Relaxed surfaces of NaTl2InF6 (Fm-3m)

Miller indices refer to the conventional cell with roughly a = 8.7 Å. A slab's termination, or an adsorbate's site, needn't be the most stable one. Unless it was free, the lattice is the bulk crystal's, which may come from another functional.

A (100) slab (36 F, 6 In, 6 Na and 12 Tl atoms), relaxed in r2SCAN:
60
Lattice="8.6491 0 0 0 8.6491 0 0 0 27.7936" pbc="T T F"
F 0.31 0 7.482
F 4.014 4.325 7.482
Tl 2.162 2.162 7.68
Tl 2.162 6.487 7.68
In 0.036 0 9.498
F 2.187 0 9.457
F 0.202 2.096 9.533
F 4.123 2.229 9.533
F 2.138 4.325 9.457
In 4.288 4.325 9.498
F 4.123 6.42 9.533
F 0.202 6.553 9.533
Na 4.446 0 9.645
Na 8.528 4.325 9.645
F 6.642 0 9.761
F 6.332 4.325 9.761
F 0.156 0 11.587
F 4.169 4.325 11.587
Tl 6.487 2.162 11.713
Tl 6.487 6.487 11.713
F 4.345 0 11.826
Tl 2.162 2.162 11.758
F 8.628 4.325 11.826
Tl 2.162 6.487 11.758
Na 0.027 0 13.897
F 2.276 0 13.897
In 4.352 0 13.897
F 6.431 0 13.897
F 4.363 2.079 13.897
F 8.61 2.246 13.897
F 2.049 4.325 13.897
Na 4.297 4.325 13.897
F 6.543 4.325 13.897
In 8.621 4.325 13.897
F 8.61 6.403 13.897
F 4.363 6.57 13.897
F 4.345 0 15.968
Tl 2.162 2.162 16.036
F 8.628 4.325 15.968
Tl 2.162 6.487 16.036
Tl 6.487 2.162 16.081
Tl 6.487 6.487 16.081
F 0.156 0 16.207
F 4.169 4.325 16.207
F 6.642 0 18.032
F 6.332 4.325 18.032
Na 4.446 0 18.148
Na 8.528 4.325 18.148
In 0.036 0 18.296
F 2.187 0 18.336
F 0.202 2.096 18.261
F 4.123 2.229 18.261
F 2.138 4.325 18.336
In 4.288 4.325 18.296
F 4.123 6.42 18.261
F 0.202 6.553 18.261
Tl 2.162 2.162 20.114
Tl 2.162 6.487 20.114
F 0.31 0 20.312
F 4.014 4.325 20.312

A (100) slab (18 F, 3 In, 3 Na and 6 Tl atoms), relaxed in r2SCAN with the first 10 atoms held:
30
Lattice="6.1158 0 0 0 6.1158 0 0 0 25.7161" pbc="T T F"
In 0 0 11.735
F 1.469 1.469 11.735
F 4.647 1.469 11.735
Na 3.058 3.058 11.735
F 1.469 4.647 11.735
F 4.647 4.647 11.735
F 0 0 13.812
Tl 3.058 0 13.897
Tl 0 3.058 13.897
F 3.058 3.058 13.982
Na -0.001 0.001 7.374
F 1.62 1.62 7.388
F 4.496 1.621 7.382
F 1.619 4.495 7.382
F 4.496 4.497 7.382
In 3.058 3.059 7.512
Tl 3.056 0.001 9.536
Tl -0.001 3.06 9.531
F 3.06 3.061 9.559
F 0.001 6.113 9.642
F 4.245 4.796 15.963
Na 0.046 0.013 16.103
F 1.884 1.359 16.112
F 4.778 1.854 16.14
In 3.075 3.059 16.066
F 1.33 4.224 16.088
F 3.184 3.305 18.121
Tl 0.072 3.23 18.241
Tl 3.379 6.022 18.227
F 5.768 5.613 18.262

A (110) slab (24 F, 4 In, 4 Na and 8 Tl atoms), relaxed in r2SCAN:
40
Lattice="6.1158 0 0 0 8.6491 0 0 0 26.9319" pbc="T T F"
F 1.414 0 7.619
F 4.702 0 7.619
In 3.058 0 8.832
Tl 0 1.875 8.835
Tl 0 6.774 8.835
F 3.058 2.096 8.916
F 3.058 6.553 8.916
Na 3.058 4.325 9.006
F 1.581 0 10.35
F 4.535 0 10.35
F 1.484 4.325 10.466
F 4.632 4.325 10.466
Tl 3.058 2.141 11.94
F 0 2.242 11.909
In 0 4.325 11.902
F 0 6.407 11.909
Tl 3.058 6.508 11.94
Na 0 0 11.984
F 1.455 4.325 13.392
F 4.661 4.325 13.392
F 1.603 0 13.54
F 4.513 0 13.54
Na 3.058 4.325 14.948
In 3.058 0 15.03
F 3.058 2.082 15.023
Tl 0 2.183 14.992
Tl 0 6.466 14.992
F 3.058 6.567 15.023
F 1.574 0 16.466
F 4.542 0 16.466
F 1.477 4.325 16.582
F 4.639 4.325 16.582
Na 0 0 17.925
F 0 2.229 18.016
F 0 6.42 18.016
Tl 3.058 2.449 18.097
In 0 4.325 18.1
Tl 3.058 6.2 18.097
F 1.644 4.325 19.313
F 4.472 4.325 19.313

A (111) slab (36 F, 6 In, 6 Na and 12 Tl atoms), relaxed in r2SCAN with the first 22 atoms held:
60
Lattice="6.1158 0 0 0 10.5929 0 0 0 29.8007" pbc="T T F"
Na 0 3.531 12.404
Na 3.058 8.827 12.404
F 0 1.696 13.701
Tl 3.058 1.765 13.652
F 1.589 4.448 13.701
F 4.527 4.448 13.701
F 3.058 6.993 13.701
Tl 0 7.062 13.652
F 1.469 9.745 13.701
F 4.647 9.745 13.701
In 0 0 14.9
In 3.058 5.296 14.9
F 1.469 0.848 16.1
F 4.647 0.848 16.1
Tl 0 3.531 16.149
F 3.058 3.6 16.1
F 1.589 6.145 16.1
F 4.527 6.145 16.1
Tl 3.058 8.827 16.149
F 0 8.897 16.1
Na 3.058 1.765 17.397
Na 0 7.062 17.397
Na 0 10.577 7.632
F 1.569 0.986 8.593
F 4.547 0.986 8.593
F 0 8.71 8.596
F 1.541 6.217 8.831
F 4.575 6.217 8.831
Tl 3.058 8.436 8.833
F 3.058 3.557 8.885
Tl 0 3.687 8.851
In 3.058 1.736 9.817
In 0 7.077 9.884
Tl 3.058 5.196 10.937
F 3.058 0.023 10.994
F 1.472 7.998 11.037
F 4.643 7.998 11.037
F 1.549 2.515 11.073
F 4.567 2.515 11.073
F 0 5.344 11.069
Tl 0 0.069 11.216
Tl 0 10.524 18.585
F 0 5.249 18.731
F 1.549 8.078 18.727
F 4.567 8.078 18.727
F 1.472 2.595 18.763
F 4.643 2.595 18.763
F 3.058 10.57 18.807
Tl 3.058 5.397 18.863
In 0 3.516 19.917
In 3.058 8.857 19.984
Tl 0 6.906 20.95
F 3.058 7.036 20.916
Tl 3.058 2.157 20.968
F 1.541 4.376 20.97
F 4.575 4.376 20.97
F 0 1.883 21.205
F 1.569 9.607 21.208
F 4.547 9.607 21.208
Na 0 0.016 22.169

A (331) slab (36 F, 6 In, 6 Na and 12 Tl atoms), relaxed in r2SCAN with the first 21 atoms held:
60
Lattice="6.1158 0 0 3.0579 13.3292 0 0 0 27.6009" pbc="T T F"
Na 0 0 11.816
F 1.469 4.546 12.254
F 4.647 4.546 12.254
F 3.058 11.142 12.332
Tl 6.116 11.225 12.312
In 3.058 9.12 12.808
Tl 6.116 7.015 13.304
F 3.058 7.098 13.285
F 1.589 0.365 13.363
F 4.527 0.365 13.363
Na 3.058 4.911 13.8
F 4.527 9.457 14.238
F 7.705 9.457 14.238
F 3.058 2.724 14.316
Tl 6.116 2.806 14.297
In 3.058 0.702 14.793
F 1.469 5.275 15.347
F 4.647 5.275 15.347
Tl 3.058 11.926 15.289
F 6.116 12.009 15.269
Na 6.116 9.821 15.785
F 4.471 12.214 7.582
F 7.76 12.214 7.582
Na 3.058 3.295 8.171
Tl 6.116 0.935 8.299
F 3.058 1.198 8.269
In 6.116 12.505 8.765
F 6.116 10.502 9.332
Tl 3.058 10.692 9.341
F 1.507 4.035 9.379
F 4.609 4.035 9.379
Na 6.116 8.422 9.986
F 4.627 12.905 10.221
F 7.604 12.905 10.221
F 6.116 6.283 10.406
Tl 3.058 6.194 10.697
In 6.116 4.229 10.778
F 6.116 2.185 11.141
F 4.476 8.754 11.323
F 7.756 8.754 11.323
Tl 3.058 2.024 11.558
F 1.526 1.079 16.116
F 4.59 1.079 16.116
F 6.116 7.641 16.247
Tl 3.058 7.738 16.675
In 6.116 5.639 16.804
F 6.116 3.568 17.142
Tl 3.058 3.95 17.345
F 4.525 10.447 17.284
F 7.707 10.447 17.284
Na 6.116 1.426 17.618
F 1.574 5.917 18.088
F 4.542 5.917 18.088
Tl 6.116 12.405 18.442
F 3.058 12.716 18.361
In 3.058 10.678 18.803
F 3.058 8.635 19.054
Tl 6.116 8.703 19.519
F 4.711 10.868 20.008
F 7.52 10.868 20.008
